Relaxed surfaces of CuS (R-3m)

Miller indices refer to the conventional cell with roughly a = 3.7 Å, c = 67.8 Å. A slab's termination, or an adsorbate's site, needn't be the most stable one. Unless it was free, the lattice is the bulk crystal's, which may come from another functional.

A (0001) slab with H added as an adsorbate (24 Cu, 1 H and 24 S atoms), relaxed in r2SCAN with the first 36 atoms held:
49
Lattice="0 6.5029 0 -5.6317 3.2515 0 0 0 33.9656" pbc="T T F"
Cu 0 0 5.916
Cu -1.877 3.251 5.916
Cu -3.754 6.503 5.916
S -3.754 2.168 6.134
S 0 2.168 6.134
S -1.877 5.419 6.134
S -3.754 2.168 8.318
S 0 2.168 8.318
S -1.877 5.419 8.318
Cu -1.877 1.084 9.075
Cu -3.754 4.335 9.075
Cu 0 4.335 9.075
S -1.877 1.084 11.293
S -3.754 4.335 11.293
S 0 4.335 11.293
Cu 0 0 11.896
Cu -1.877 3.251 11.896
Cu -3.754 6.503 11.896
S 0 0 14.221
S -1.877 3.251 14.221
S -3.754 6.503 14.221
Cu -3.754 2.168 14.835
Cu 0 2.168 14.835
Cu -1.877 5.419 14.835
Cu 0 0 16.63
Cu -1.877 3.251 16.63
Cu -3.754 6.503 16.63
S -3.754 2.168 17.244
S 0 2.168 17.244
S -1.877 5.419 17.244
Cu -3.754 2.168 19.569
Cu 0 2.168 19.569
Cu -1.877 5.419 19.569
S -1.877 1.084 20.173
S -3.754 4.335 20.173
S 0 4.335 20.173
Cu -1.749 1.058 22.433
Cu -3.883 4.31 22.433
Cu 0 4.411 22.362
S -1.865 3.294 23.054
S -3.767 6.545 23.054
S 0 6.421 23.378
S -1.907 3.621 25.149
S -3.725 6.872 25.149
Cu -3.988 2.642 25.31
Cu -1.644 5.894 25.31
Cu 0 2.551 25.688
S 0 0.457 26.462
H 0 0.466 27.813

A (0001) slab with H added as an adsorbate (24 Cu, 1 H and 24 S atoms), relaxed in r2SCAN with the first 36 atoms held:
49
Lattice="0 6.5029 0 -5.6317 3.2515 0 0 0 33.9656" pbc="T T F"
Cu 0 0 5.916
Cu -1.877 3.251 5.916
Cu -3.754 6.503 5.916
S -3.754 2.168 6.134
S 0 2.168 6.134
S -1.877 5.419 6.134
S -3.754 2.168 8.318
S 0 2.168 8.318
S -1.877 5.419 8.318
Cu -1.877 1.084 9.075
Cu -3.754 4.335 9.075
Cu 0 4.335 9.075
S -1.877 1.084 11.293
S -3.754 4.335 11.293
S 0 4.335 11.293
Cu 0 0 11.896
Cu -1.877 3.251 11.896
Cu -3.754 6.503 11.896
S 0 0 14.221
S -1.877 3.251 14.221
S -3.754 6.503 14.221
Cu -3.754 2.168 14.835
Cu 0 2.168 14.835
Cu -1.877 5.419 14.835
Cu 0 0 16.63
Cu -1.877 3.251 16.63
Cu -3.754 6.503 16.63
S -3.754 2.168 17.244
S 0 2.168 17.244
S -1.877 5.419 17.244
Cu -3.754 2.168 19.569
Cu 0 2.168 19.569
Cu -1.877 5.419 19.569
S -1.877 1.084 20.173
S -3.754 4.335 20.173
S 0 4.335 20.173
Cu -2.374 1.371 22.279
Cu -3.679 4.331 22.37
Cu -5.59 7.524 22.37
S -1.806 3.29 23.225
S -3.753 6.422 23.225
S -5.174 2.987 23.392
H -0.705 0.407 23.599
S -2.068 3.341 25.345
S -3.927 6.623 25.345
Cu -4.297 2.481 25.503
Cu -0.163 2.173 25.856
Cu -1.963 5.558 25.856
S -0.281 0.162 26.713

A (0001) slab (24 Cu and 24 S atoms), relaxed in r2SCAN with the first 36 atoms held:
48
Lattice="0 6.5029 0 -5.6317 3.2515 0 0 0 33.9656" pbc="T T F"
Cu 0 0 5.916
Cu -1.877 3.251 5.916
Cu -3.754 6.503 5.916
S -3.754 2.168 6.134
S 0 2.168 6.134
S -1.877 5.419 6.134
S -3.754 2.168 8.318
S 0 2.168 8.318
S -1.877 5.419 8.318
Cu -1.877 1.084 9.075
Cu -3.754 4.335 9.075
Cu 0 4.335 9.075
S -1.877 1.084 11.293
S -3.754 4.335 11.293
S 0 4.335 11.293
Cu 0 0 11.896
Cu -1.877 3.251 11.896
Cu -3.754 6.503 11.896
S 0 0 14.221
S -1.877 3.251 14.221
S -3.754 6.503 14.221
Cu -3.754 2.168 14.835
Cu 0 2.168 14.835
Cu -1.877 5.419 14.835
Cu 0 0 16.63
Cu -1.877 3.251 16.63
Cu -3.754 6.503 16.63
S -3.754 2.168 17.244
S 0 2.168 17.244
S -1.877 5.419 17.244
Cu -3.754 2.168 19.569
Cu 0 2.168 19.569
Cu -1.877 5.419 19.569
S -1.877 1.084 20.173
S -3.754 4.335 20.173
S 0 4.335 20.173
Cu 0 4.346 22.35
Cu -1.758 1.058 22.43
Cu -3.873 4.309 22.43
S -1.871 3.289 23.081
S -3.761 6.541 23.081
S 0 6.382 23.281
S -1.919 3.765 25.129
S -3.713 7.016 25.129
Cu -4.144 2.834 25.192
Cu -1.488 6.086 25.192
Cu 0 2.686 25.686
S 0 0.652 26.431

A (0001) slab (24 Cu and 24 S atoms), relaxed in HSE06+D4 with the first 36 atoms held:
48
Lattice="0 6.5029 0 -5.6317 3.2515 0 0 0 33.9656" pbc="T T F"
Cu 0 0 5.916
Cu -1.877 3.251 5.916
Cu -3.754 6.503 5.916
S -3.754 2.168 6.134
S 0 2.168 6.134
S -1.877 5.419 6.134
S -3.754 2.168 8.318
S 0 2.168 8.318
S -1.877 5.419 8.318
Cu -1.877 1.084 9.075
Cu -3.754 4.335 9.075
Cu 0 4.335 9.075
S -1.877 1.084 11.293
S -3.754 4.335 11.293
S 0 4.335 11.293
Cu 0 0 11.896
Cu -1.877 3.251 11.896
Cu -3.754 6.503 11.896
S 0 0 14.221
S -1.877 3.251 14.221
S -3.754 6.503 14.221
Cu -3.754 2.168 14.835
Cu 0 2.168 14.835
Cu -1.877 5.419 14.835
Cu 0 0 16.63
Cu -1.877 3.251 16.63
Cu -3.754 6.503 16.63
S -3.754 2.168 17.244
S 0 2.168 17.244
S -1.877 5.419 17.244
Cu -3.754 2.168 19.569
Cu 0 2.168 19.569
Cu -1.877 5.419 19.569
S -1.877 1.084 20.173
S -3.754 4.335 20.173
S 0 4.335 20.173
Cu -1.877 1.084 22.382
Cu -3.754 4.335 22.382
Cu 0 4.335 22.382
S 0 0 23.138
S -1.877 3.251 23.138
S -3.754 6.503 23.138
S 0 0 25.245
S -1.877 3.251 25.245
S -3.754 6.503 25.245
Cu -3.754 2.168 25.494
Cu 0 2.168 25.494
Cu -1.877 5.419 25.494

A (0001) slab with H added as an adsorbate (24 Cu, 1 H and 24 S atoms), relaxed in HSE06+D4 with the first 36 atoms held:
49
Lattice="0 6.5029 0 -5.6317 3.2515 0 0 0 33.9656" pbc="T T F"
Cu 0 0 5.916
Cu -1.877 3.251 5.916
Cu -3.754 6.503 5.916
S -3.754 2.168 6.134
S 0 2.168 6.134
S -1.877 5.419 6.134
S -3.754 2.168 8.318
S 0 2.168 8.318
S -1.877 5.419 8.318
Cu -1.877 1.084 9.075
Cu -3.754 4.335 9.075
Cu 0 4.335 9.075
S -1.877 1.084 11.293
S -3.754 4.335 11.293
S 0 4.335 11.293
Cu 0 0 11.896
Cu -1.877 3.251 11.896
Cu -3.754 6.503 11.896
S 0 0 14.221
S -1.877 3.251 14.221
S -3.754 6.503 14.221
Cu -3.754 2.168 14.835
Cu 0 2.168 14.835
Cu -1.877 5.419 14.835
Cu 0 0 16.63
Cu -1.877 3.251 16.63
Cu -3.754 6.503 16.63
S -3.754 2.168 17.244
S 0 2.168 17.244
S -1.877 5.419 17.244
Cu -3.754 2.168 19.569
Cu 0 2.168 19.569
Cu -1.877 5.419 19.569
S -1.877 1.084 20.173
S -3.754 4.335 20.173
S 0 4.335 20.173
Cu 0 4.532 22.347
Cu -1.719 1.081 22.411
Cu -3.913 4.332 22.411
S -1.87 3.347 23.004
S -3.762 6.599 23.004
S 0 6.495 23.422
S -1.896 3.554 25.056
S -3.736 6.806 25.056
Cu -3.98 2.586 25.32
Cu -1.652 5.837 25.32
Cu 0 2.425 25.595
S 0 0.372 26.491
H 0 0.408 27.839
